Relaxed surfaces of NbZr3Y6Sn6 (P312)

Miller indices refer to the conventional cell with roughly a = 8.8 Å, c = 6.0 Å. A slab's termination, or an adsorbate's site, needn't be the most stable one. Unless it was free, the lattice is the bulk crystal's, which may come from another functional.

A (10-10) slab (2 Nb, 12 Sn, 12 Y and 6 Zr atoms, net moment 2.4 μB), relaxed in r2SCAN with the first 12 atoms held:
32
Lattice="6.0537 0 0 0 8.8017 0 0 0 28.6811" pbc="T T F"
Y 1.508 3.325 11.568
Y 4.546 5.477 11.568
Sn 1.482 0.873 13.391
Y 4.546 2.262 13.409
Y 1.508 6.54 13.409
Sn 4.572 7.929 13.391
Y 1.508 3.338 15.273
Y 4.546 5.464 15.273
Zr 0 0 15.957
Zr 3.027 0 15.957
Sn 4.572 2.658 16.484
Sn 1.482 6.143 16.484
Y 4.551 1.237 7.818
Y 1.502 7.565 7.818
Zr 0 4.401 8.467
Zr 3.027 4.401 8.5
Sn 1.497 1.722 8.678
Sn 4.556 7.08 8.678
Sn 4.587 2.627 10.463
Sn 1.466 6.175 10.463
Nb 0 0 10.784
Zr 3.027 0 10.814
Sn 1.481 1.772 18.023
Sn 4.573 7.029 18.023
Nb 0 4.401 18.521
Zr 3.027 4.401 18.525
Y 4.544 1.088 19.13
Y 1.51 7.714 19.13
Y 1.514 2.36 21.029
Sn 4.573 3.417 20.963
Sn 1.481 5.384 20.963
Y 4.54 6.442 21.029

A (10-10) slab (2 Nb, 12 Sn, 12 Y and 6 Zr atoms, net moment 4.8 μB), relaxed in r2SCAN with the first 12 atoms held:
32
Lattice="6.0537 0 0 0 8.8017 0 0 0 28.7212" pbc="T T F"
Sn 1.482 1.786 12.254
Sn 4.572 7.016 12.254
Nb 0 4.401 12.756
Zr 3.027 4.401 12.756
Y 4.546 1.076 13.449
Y 1.508 7.726 13.449
Y 1.508 2.139 15.29
Sn 4.572 3.528 15.273
Sn 1.482 5.274 15.273
Y 4.546 6.663 15.29
Y 4.546 1.063 17.154
Y 1.508 7.739 17.154
Sn 1.545 1.01 7.719
Y 4.564 2.052 7.669
Y 1.49 6.75 7.669
Sn 4.509 7.792 7.719
Y 1.511 3.325 9.594
Y 4.543 5.477 9.594
Zr 0 0 10.177
Zr 3.027 0 10.21
Sn 4.569 2.667 10.717
Sn 1.485 6.135 10.717
Zr 0 4.401 17.926
Zr 3.027 4.401 17.9
Sn 1.528 1.759 18.254
Sn 4.526 7.043 18.254
Nb 0 0 20.075
Zr 3.027 0 20.214
Sn 4.518 2.65 20.155
Sn 1.536 6.152 20.155
Y 1.465 3.128 20.932
Y 4.589 5.674 20.932

A (0001) slab (4 Nb, 24 Sn, 24 Y and 12 Zr atoms), relaxed in r2SCAN with the first 28 atoms held:
64
Lattice="8.8017 0 0 0 15.2451 0 0 0 27.4074" pbc="T T F"
Y 7.739 1.856 12.185
Sn 1.743 3.068 12.159
Sn 6.186 4.579 12.159
Y 3.325 5.774 12.185
Sn 0.873 7.598 12.159
Y 6.54 7.615 12.185
Y 3.338 9.479 12.185
Sn 6.143 10.69 12.159
Sn 1.786 12.202 12.159
Y 7.726 13.396 12.185
Y 2.139 15.237 12.185
Sn 5.274 15.22 12.159
Zr 4.401 2.541 13.704
Zr 0 5.082 13.704
Zr 0 10.163 13.704
Zr 4.401 12.704 13.704
Y 1.063 1.856 15.223
Sn 7.059 3.068 15.248
Sn 2.615 4.579 15.248
Y 5.477 5.774 15.223
Y 2.262 7.615 15.223
Sn 7.929 7.598 15.248
Y 5.464 9.479 15.223
Sn 2.658 10.69 15.248
Sn 7.016 12.202 15.248
Y 1.076 13.396 15.223
Sn 3.528 15.22 15.248
Y 6.663 15.237 15.223
Zr 4.4 2.53 7.948
Zr 0 10.152 7.948
Sn 7.075 3.014 9.081
Sn 2.658 4.624 9.09
Sn 7.872 7.602 9.125
Sn 2.674 10.636 9.081
Sn 7.059 12.247 9.09
Sn 3.471 15.225 9.125
Y 1.135 1.978 9.228
Y 2.118 7.595 9.227
Y 5.536 9.6 9.228
Y 6.519 15.217 9.227
Y 5.557 5.684 9.261
Y 1.156 13.306 9.261
Nb 8.801 5.069 10.648
Nb 4.4 12.692 10.648
Zr 4.4 2.541 10.725
Zr 0 10.164 10.725
Nb 8.8 5.083 16.689
Nb 4.399 12.705 16.689
Zr 4.407 2.539 16.821
Zr 0.006 10.162 16.821
Y 2.261 0.001 18.149
Y 6.662 7.624 18.149
Y 7.673 1.968 18.159
Y 3.267 5.651 18.16
Y 3.272 9.59 18.159
Y 7.668 13.274 18.16
Sn 1.732 3.004 18.266
Sn 6.144 4.624 18.282
Sn 0.932 7.615 18.285
Sn 6.132 10.627 18.266
Sn 1.743 12.246 18.282
Sn 5.333 15.237 18.285
Zr 0.007 5.077 19.357
Zr 4.408 12.699 19.357

A (2-1-12) slab (6 Nb, 36 Sn, 36 Y and 18 Zr atoms), relaxed in r2SCAN:
96
Lattice="10.6826 0 0 0 15.2451 0 0 0 29.326" pbc="T T F"
Sn 3.145 0.02 7.783
Y 8.877 1.983 7.986
Y 8.938 13.315 7.989
Sn 4.363 4.6 8.099
Sn 4.257 10.628 8.116
Y 4.607 7.601 8.415
Zr 2.07 2.687 8.514
Sn 10.312 4.574 8.512
Y 9.921 7.606 8.457
Zr 7.209 10.302 8.504
Sn 10.287 10.67 8.56
Zr 1.935 12.612 8.565
Nb 7.253 4.909 8.682
Y 5.407 13.376 9.019
Sn 0.339 0.007 9.122
Y 5.418 1.882 9.082
Sn 7.204 7.616 10.006
Y 1.98 5.724 10.189
Y 1.962 9.522 10.189
Sn 7.818 12.244 10.722
Sn 7.799 2.977 10.772
Zr 0.193 2.545 10.901
Zr 5.556 10.135 10.921
Nb 0.175 12.723 10.886
Y 8.151 15.229 10.907
Zr 5.54 5.097 10.956
Y 2.899 15.24 10.997
Sn 3.203 12.208 11.243
Sn 3.238 3.064 11.282
Y 9.15 5.727 11.475
Y 9.166 9.513 11.477
Sn 3.898 7.591 11.672
Sn 0.074 15.224 12.652
Y 5.551 1.849 12.838
Y 5.56 13.401 12.82
Sn 0.832 4.583 13.13
Sn 0.793 10.691 13.086
Y 1.106 7.613 13.338
Nb 3.83 5.081 13.421
Y 6.541 7.622 13.375
Zr 3.819 10.156 13.418
Zr 9.175 12.709 13.417
Zr 9.18 2.528 13.457
Sn 6.83 4.577 13.683
Sn 6.859 10.698 13.694
Y 2.077 1.86 14.092
Y 2.062 13.397 14.08
Sn 7.574 15.214 14.22
Sn 3.695 7.591 15.106
Y 9.207 5.774 15.246
Y 9.192 9.483 15.234
Sn 4.409 3.075 15.631
Sn 4.439 12.199 15.643
Zr 7.45 2.533 15.908
Zr 2.094 5.086 15.909
Zr 2.089 10.15 15.869
Nb 7.439 12.703 15.905
Y 4.728 0 15.951
Y 10.163 15.236 15.987
Sn 10.476 3.068 16.239
Sn 10.437 12.206 16.196
Y 5.709 5.778 16.505
Y 5.719 9.471 16.487
Sn 0.513 7.601 16.674
Sn 7.371 15.213 17.653
Y 2.103 1.889 17.848
Y 2.118 13.349 17.851
Sn 8.031 10.687 18.043
Sn 8.067 4.585 18.083
Y 8.37 7.617 18.329
Zr 5.713 2.512 18.405
Nb 0.411 5.1 18.439
Y 3.119 7.606 18.418
Zr 0.394 10.167 18.425
Zr 5.729 12.719 18.37
Sn 3.451 4.621 18.604
Sn 3.47 10.599 18.554
Y 9.307 1.898 19.137
Y 9.289 13.347 19.137
Sn 4.065 15.238 19.319
Sn 0.248 7.629 20.203
Y 5.851 9.505 20.244
Y 5.862 5.753 20.307
Nb 4.016 12.532 20.644
Zr 4.061 2.68 20.823
Sn 0.983 3.047 20.765
Zr 9.335 4.989 20.761
Zr 9.199 10.309 20.811
Sn 0.957 12.196 20.814
Y 1.348 15.228 20.868
Y 6.66 15.223 20.912
Sn 7.013 3.006 21.211
Sn 6.906 12.222 21.227
Y 2.331 5.693 21.337
Y 2.392 9.605 21.34
Sn 8.124 7.641 21.543

A (11-22) slab (6 Nb, 36 Sn, 36 Y and 18 Zr atoms), relaxed in r2SCAN:
96
Lattice="10.6826 0 0 0 15.2451 0 0 0 29.2228" pbc="T T F"
Sn 5.853 15.181 7.725
Y 0.093 1.954 7.924
Y 0.013 13.298 7.897
Sn 4.717 4.599 8.114
Sn 4.74 10.649 8.064
Zr 6.97 2.638 8.413
Y 4.373 7.618 8.376
Y 9.734 7.635 8.441
Sn 9.365 4.585 8.479
Zr 1.739 10.273 8.47
Sn 9.32 10.684 8.48
Zr 1.825 4.951 8.574
Nb 6.981 12.621 8.617
Sn 8.614 0.007 8.994
Y 3.564 1.851 8.992
Y 3.565 13.364 8.968
Sn 1.804 7.604 10.036
Y 6.994 5.725 10.129
Y 6.985 9.552 10.117
Sn 1.222 2.996 10.725
Sn 1.157 12.247 10.716
Zr 8.792 2.537 10.846
Nb 3.415 5.11 10.893
Zr 3.406 10.159 10.86
Zr 8.795 12.726 10.87
Y 0.826 15.235 10.862
Y 6.079 15.234 10.928
Sn 5.697 3.057 11.138
Sn 5.717 12.207 11.195
Y 10.511 5.727 11.45
Y 10.489 9.516 11.455
Sn 5.035 7.605 11.564
Sn 8.938 15.229 12.665
Y 3.423 1.843 12.765
Y 3.395 13.408 12.768
Sn 8.175 4.578 13.128
Sn 8.203 10.693 13.112
Zr 5.131 5.089 13.341
Y 2.421 7.616 13.321
Y 7.86 7.614 13.292
Zr 10.49 2.536 13.389
Zr 5.134 10.151 13.372
Nb 10.481 12.711 13.376
Sn 2.11 4.575 13.581
Sn 2.069 10.693 13.594
Y 6.895 1.862 14.037
Y 6.908 13.403 14.043
Sn 1.357 15.22 14.113
Sn 5.309 7.597 15.11
Y 10.44 5.781 15.18
Y 10.453 9.484 15.185
Sn 4.597 3.071 15.628
Sn 4.555 12.197 15.642
Nb 6.868 5.088 15.847
Zr 6.859 10.158 15.834
Zr 1.532 2.529 15.851
Zr 1.535 12.711 15.881
Y 4.244 15.239 15.902
Y 9.489 15.237 15.93
Sn 9.145 3.071 16.111
Sn 9.173 12.201 16.095
Y 3.271 5.786 16.455
Y 3.242 9.465 16.458
Sn 8.41 7.607 16.558
Sn 1.63 15.227 17.659
Y 6.86 1.893 17.768
Y 6.837 13.35 17.773
Sn 0.949 4.585 18.028
Sn 0.969 10.68 18.085
Y 0.587 7.611 18.295
Nb 3.251 12.732 18.33
Zr 3.26 2.536 18.363
Zr 8.553 5.104 18.353
Y 5.84 7.613 18.361
Zr 8.556 10.16 18.377
Sn 5.509 4.625 18.507
Sn 5.443 10.618 18.498
Y 10.363 1.929 19.106
Y 10.355 13.348 19.093
Sn 4.861 15.227 19.187
Sn 8.734 7.63 20.229
Y 3.102 9.473 20.23
Y 3.101 5.742 20.256
Nb 10.367 4.998 20.606
Zr 4.841 12.574 20.649
Sn 8.028 3.062 20.742
Sn 7.983 12.208 20.743
Y 7.614 0.013 20.782
Zr 4.927 2.65 20.753
Zr 10.378 10.261 20.81
Y 2.293 15.241 20.847
Sn 1.949 12.222 21.108
Sn 1.926 3.026 21.158
Y 6.653 5.675 21.325
Y 6.573 9.577 21.299
Sn 0.813 7.559 21.497
